Relaxed structures: P43212 Cu2S(101) on R-3m Ba3As2O8(01-12)

2 cells of Cu2S(101) on 2 of Ba3As2O8(01-12), with [010] along [01-1-1]; the film is strained by −1.6% and −2.5% in the plane and +3.4% along its normal. The learned potential PET-MAD placed the film on the substrate, for up to three pairs of terminations. DFT then relaxed up to 6 Å on each side of the interface, with the rest of the substrate held and the rest of the film rigid, and the same atoms of each slab alone.

The interface (16 As, 24 Ba, 96 Cu, 64 O and 48 S atoms), relaxed in r2SCAN+rVV10:
248
Lattice="0 7.8091 0 -11.5038 0 0 0 0 56" pbc="T T F"
O -5.755 6.041 7.093
O -0.003 6.041 7.093
Ba -8.63 5.348 7.611
Ba -2.878 5.348 7.611
O -5.761 1.013 7.874
O -0.009 1.013 7.874
As -5.756 7.21 8.311
As -0.004 7.21 8.311
O -10.057 3.78 9.175
O -7.2 3.78 9.176
O -4.305 3.78 9.175
O -1.448 3.78 9.176
Ba -8.626 1.481 9.333
Ba -2.874 1.481 9.333
O -10.097 6.942 9.288
O -7.161 6.939 9.292
O -4.345 6.942 9.288
O -1.409 6.939 9.292
As -5.752 3.589 10.044
As 0 3.589 10.044
O -11.502 2.083 10.819
O -5.75 2.083 10.819
Ba -8.627 5.319 11.158
Ba -2.875 5.319 11.158
O -5.754 4.791 11.262
O -0.002 4.791 11.262
O -8.628 0.257 11.708
O -2.876 0.257 11.708
Ba -5.751 7.519 11.84
Ba 0.001 7.519 11.84
O -8.627 2.972 12.198
O -2.875 2.972 12.198
As -8.628 1.452 12.92
As -2.876 1.452 12.92
O -10.016 5.877 13.624
O -7.24 5.877 13.624
O -4.264 5.877 13.624
O -1.488 5.877 13.624
Ba -5.752 3.573 13.758
Ba 0 3.573 13.758
O -10.016 1.268 13.892
O -7.24 1.268 13.892
O -4.264 1.268 13.892
O -1.488 1.268 13.892
As -8.628 5.693 14.596
As -2.876 5.693 14.596
O -8.628 4.159 15.317
O -2.876 4.159 15.317
Ba -5.752 7.438 15.611
Ba 0 7.438 15.611
O -8.628 6.899 15.801
O -2.876 6.899 15.801
O -5.752 2.364 16.224
O 0 2.364 16.224
Ba -8.628 1.825 16.414
Ba -2.876 1.825 16.414
O -5.752 5.104 16.708
O 0 5.104 16.708
As -5.752 3.571 17.428
As 0 3.571 17.428
O -10.116 0.186 18.133
O -7.14 0.186 18.133
O -4.364 0.186 18.133
O -1.388 0.186 18.133
Ba -8.628 5.691 18.267
Ba -2.876 5.691 18.267
O -10.116 3.387 18.4
O -7.14 3.387 18.4
O -4.364 3.387 18.4
O -1.388 3.387 18.4
As -5.752 0.002 19.105
As 0 0.002 19.105
O -11.499 6.292 19.825
O -5.744 6.293 19.829
Ba -2.884 1.716 20.109
Ba -8.608 1.764 20.12
O -5.77 1.205 20.297
O -0.013 1.199 20.316
O -8.59 4.475 20.718
O -2.734 4.463 20.845
Ba -5.738 3.934 20.926
Ba -0.006 3.949 20.889
O -8.628 7.195 21.146
O -2.937 7.163 21.18
As -8.618 5.688 21.91
As -2.901 5.695 22.012
O -4.186 2.218 22.426
O -9.973 2.399 22.581
Ba -11.299 0.036 22.72
Ba -5.746 7.764 22.658
O -7.181 2.276 22.758
O -4.356 5.442 22.847
O -10.069 5.501 22.764
O -7.211 5.503 22.829
O -1.457 2.295 23.041
O -1.558 5.656 23.079
As -8.645 2.043 23.627
As -3.02 1.994 23.634
O -3.205 0.343 24.041
O -8.832 0.446 24.063
Ba -11.228 4.003 24.533
Ba -6.031 4.022 24.64
O -3.512 3.028 24.879
O -8.656 3.203 24.854
Cu -2.215 6.745 24.894
S -0.93 1.923 26.539
S -1.037 6.078 26.599
Cu -2.949 3.028 26.791
Cu -2.655 0.402 26.852
S -4.851 0.143 26.974
Cu -3.151 5.561 27.333
Cu -0.029 0.232 27.628
S -4.826 3.979 27.672
Cu -1.014 4.175 27.831
Cu -5.689 6.047 27.812
Cu -5.951 1.805 27.853
S -8.07 2.288 28.242
S -7.963 6.159 28.272
Cu -1.673 1.882 28.68
Cu -9.076 0.34 28.751
Cu -9.046 4.234 28.878
Cu -1.635 6.762 28.937
Cu -4.018 7.769 29.081
Cu -6.488 3.769 29.376
Cu -3.241 3.754 29.411
Cu -6.648 7.68 29.45
S -11.214 3.746 29.58
S -11.065 7.555 29.732
S -3.017 1.682 30.421
S -2.997 5.82 30.395
Cu -10.511 1.785 30.463
Cu -7.875 1.915 30.469
Cu -10.433 5.548 30.549
Cu -7.823 5.725 30.521
Cu -5 2.557 31.095
Cu -5.062 6.465 31.06
Cu -1.172 0.608 31.239
Cu -1.237 4.465 31.217
S -6.148 0.567 31.522
S -6.119 4.442 31.513
S -9.198 2.212 32.332
S -9.198 6.117 32.332
Cu -2.657 2.707 32.472
Cu -2.657 6.612 32.472
Cu -10.304 0.268 32.747
Cu -10.304 4.173 32.747
Cu -7.493 3.512 33.089
Cu -7.493 7.417 33.089
Cu -4.839 0.019 33.331
Cu -4.839 3.923 33.331
S -0.975 0.038 33.436
S -0.975 3.942 33.436
S -4.055 1.974 34.197
S -4.055 5.878 34.197
Cu -0.227 1.991 34.301
Cu -0.227 5.896 34.301
Cu -8.998 1.64 34.552
Cu -8.998 5.544 34.552
Cu -6.198 2.224 34.926
Cu -6.198 6.129 34.926
Cu -2.392 0.743 35.163
Cu -2.392 4.648 35.163
S -7.343 0.264 35.292
S -7.343 4.168 35.292
S -10.498 2.212 36.194
S -10.498 6.117 36.194
Cu -3.957 2.707 36.335
Cu -3.957 6.612 36.335
Cu -0.101 0.268 36.61
Cu -0.101 4.173 36.61
Cu -8.793 3.512 36.952
Cu -8.793 7.417 36.952
Cu -6.139 0.019 37.194
Cu -6.139 3.923 37.194
S -2.276 0.038 37.298
S -2.276 3.942 37.298
S -5.355 1.974 38.06
S -5.355 5.878 38.06
Cu -1.527 1.991 38.164
Cu -1.527 5.896 38.164
Cu -10.299 1.64 38.415
Cu -10.299 5.544 38.415
Cu -7.498 2.224 38.789
Cu -7.498 6.129 38.789
Cu -3.692 0.743 39.025
Cu -3.692 4.648 39.025
S -8.643 0.264 39.155
S -8.643 4.168 39.155
S -0.295 2.212 40.057
S -0.295 6.117 40.057
Cu -5.257 2.707 40.198
Cu -5.257 6.612 40.198
Cu -1.401 0.268 40.472
Cu -1.401 4.173 40.472
Cu -10.093 3.512 40.814
Cu -10.093 7.417 40.814
Cu -7.439 0.019 41.056
Cu -7.439 3.923 41.056
S -3.576 0.038 41.161
S -3.576 3.942 41.161
S -6.655 1.974 41.922
S -6.655 5.878 41.922
Cu -2.828 1.991 42.026
Cu -2.828 5.896 42.026
Cu -0.095 1.64 42.277
Cu -0.095 5.544 42.277
Cu -8.799 2.224 42.651
Cu -8.799 6.129 42.651
Cu -4.992 0.743 42.888
Cu -4.992 4.648 42.888
S -9.943 0.264 43.018
S -9.943 4.168 43.018
S -1.481 2.477 43.868
S -1.481 6.381 43.868
Cu -6.38 2.656 44.059
Cu -6.38 6.56 44.059
Cu -2.6 0.574 44.271
Cu -2.6 4.479 44.271
Cu -8.663 3.708 44.813
Cu -8.663 7.613 44.813
Cu -11.32 3.795 44.901
Cu -11.32 7.699 44.901
S -4.661 3.855 45
S -4.661 7.759 45
S -7.901 1.774 45.623
S -7.901 5.679 45.623
Cu -1.138 1.802 46.02
Cu -1.138 5.706 46.02
Cu -3.853 1.982 46.093
Cu -3.853 5.887 46.093
Cu -9.955 2.303 46.541
Cu -9.955 6.207 46.541
Cu -6.054 0.738 46.607
Cu -6.054 4.643 46.607
S -10.914 0.334 47.084
S -10.914 4.239 47.084
Cu -7.398 2.773 47.485
Cu -7.398 6.677 47.485
Cu -1.501 3.805 47.585
Cu -1.501 7.709 47.585
Cu -3.971 0.008 47.946
Cu -3.971 3.913 47.946
S -2.665 1.955 48.026
S -2.665 5.859 48.026
Cu -5.24 1.979 48.646
Cu -5.24 5.883 48.646
S -6.217 0.018 48.939
S -6.217 3.923 48.939

The strained slab of P43212 Cu2S(101) alone (96 Cu and 48 S atoms), relaxed in r2SCAN+rVV10:
144
Lattice="0 7.8091 0 -11.5038 0 0 0 0 38.4" pbc="T T F"
S -1.499 5.46 7.649
Cu -1.256 7.538 8.105
S -1.108 1.947 8.182
Cu -2.79 3.764 8.498
Cu -3.26 6.251 8.904
Cu -3.056 1.135 8.958
S -4.946 3.722 8.984
S -4.956 7.754 9.075
Cu -0.679 4.911 9.571
Cu -5.81 5.683 9.554
Cu -5.924 1.835 9.738
Cu -11.432 0.997 9.772
S -8.118 2.182 10.073
S -8.016 6.039 10.111
Cu -1.671 2.686 10.417
Cu -1.688 7.19 10.627
Cu -9.043 0.215 10.668
Cu -9.105 4.103 10.742
Cu -3.897 4.311 10.854
Cu -4.048 0.352 11.131
Cu -6.533 3.781 11.146
Cu -6.537 7.559 11.169
S -11.341 3.937 11.352
S -11.156 7.694 11.614
Cu -10.437 1.973 12.141
S -2.891 2.008 12.147
S -2.87 5.893 12.077
Cu -7.811 1.856 12.288
Cu -10.404 5.67 12.326
Cu -7.822 5.705 12.332
Cu -4.998 2.548 12.745
Cu -4.923 6.44 12.854
Cu -1.239 0.765 13.1
Cu -1.234 4.658 13.116
S -6.097 0.523 13.274
S -6.078 4.439 13.287
S -9.179 2.241 14.119
S -9.179 6.145 14.119
Cu -2.637 2.736 14.259
Cu -2.637 6.641 14.259
Cu -10.285 0.297 14.534
Cu -10.285 4.202 14.534
Cu -7.473 3.541 14.876
Cu -7.473 7.445 14.876
Cu -4.819 0.048 15.118
Cu -4.819 3.952 15.118
S -0.956 0.067 15.223
S -0.956 3.971 15.223
S -4.035 2.003 15.984
S -4.035 5.907 15.984
Cu -0.208 2.02 16.088
Cu -0.208 5.925 16.088
Cu -8.979 1.669 16.339
Cu -8.979 5.573 16.339
Cu -6.179 2.253 16.713
Cu -6.179 6.157 16.713
Cu -2.372 0.772 16.95
Cu -2.372 4.677 16.95
S -7.323 0.292 17.079
S -7.323 4.197 17.079
S -10.479 2.241 17.982
S -10.479 6.145 17.982
Cu -3.938 2.736 18.122
Cu -3.938 6.641 18.122
Cu -0.081 0.297 18.397
Cu -0.081 4.202 18.397
Cu -8.774 3.541 18.739
Cu -8.774 7.445 18.739
Cu -6.12 0.048 18.981
Cu -6.12 3.952 18.981
S -2.256 0.067 19.085
S -2.256 3.971 19.085
S -5.336 2.003 19.847
S -5.336 5.907 19.847
Cu -1.508 2.02 19.951
Cu -1.508 5.925 19.951
Cu -10.279 1.669 20.202
Cu -10.279 5.573 20.202
Cu -7.479 2.253 20.576
Cu -7.479 6.157 20.576
Cu -3.672 0.772 20.812
Cu -3.672 4.677 20.812
S -8.623 0.292 20.942
S -8.623 4.197 20.942
S -0.275 2.241 21.844
S -0.275 6.145 21.844
Cu -5.238 2.736 21.985
Cu -5.238 6.641 21.985
Cu -1.381 0.297 22.259
Cu -1.381 4.202 22.259
Cu -10.074 3.541 22.601
Cu -10.074 7.445 22.601
Cu -7.42 0.048 22.843
Cu -7.42 3.952 22.843
S -3.556 0.067 22.948
S -3.556 3.971 22.948
S -6.636 2.003 23.71
S -6.636 5.907 23.71
Cu -2.808 2.02 23.813
Cu -2.808 5.925 23.813
Cu -0.076 1.669 24.065
Cu -0.076 5.573 24.065
Cu -8.779 2.253 24.438
Cu -8.779 6.157 24.438
Cu -4.973 0.772 24.675
Cu -4.973 4.677 24.675
S -9.924 0.292 24.805
S -9.924 4.197 24.805
S -1.462 2.505 25.655
S -1.462 6.41 25.655
Cu -6.361 2.685 25.846
Cu -6.361 6.589 25.846
Cu -2.581 0.603 26.058
Cu -2.581 4.507 26.058
Cu -8.643 3.737 26.6
Cu -8.643 7.641 26.6
Cu -11.3 3.823 26.688
Cu -11.3 7.728 26.688
S -4.641 3.884 26.787
S -4.641 7.788 26.787
S -7.882 1.803 27.41
S -7.882 5.707 27.41
Cu -1.118 1.83 27.807
Cu -1.118 5.735 27.807
Cu -3.834 2.011 27.88
Cu -3.834 5.916 27.88
Cu -9.936 2.331 28.328
Cu -9.936 6.236 28.328
Cu -6.035 0.767 28.394
Cu -6.035 4.671 28.394
S -10.895 0.363 28.872
S -10.895 4.267 28.872
Cu -7.379 2.801 29.272
Cu -7.379 6.706 29.272
Cu -1.482 3.833 29.372
Cu -1.482 7.738 29.372
Cu -3.951 0.037 29.733
Cu -3.951 3.942 29.733
S -2.646 1.984 29.813
S -2.646 5.888 29.813
Cu -5.22 2.007 30.433
Cu -5.22 5.912 30.433
S -6.197 0.047 30.726
S -6.197 3.952 30.726
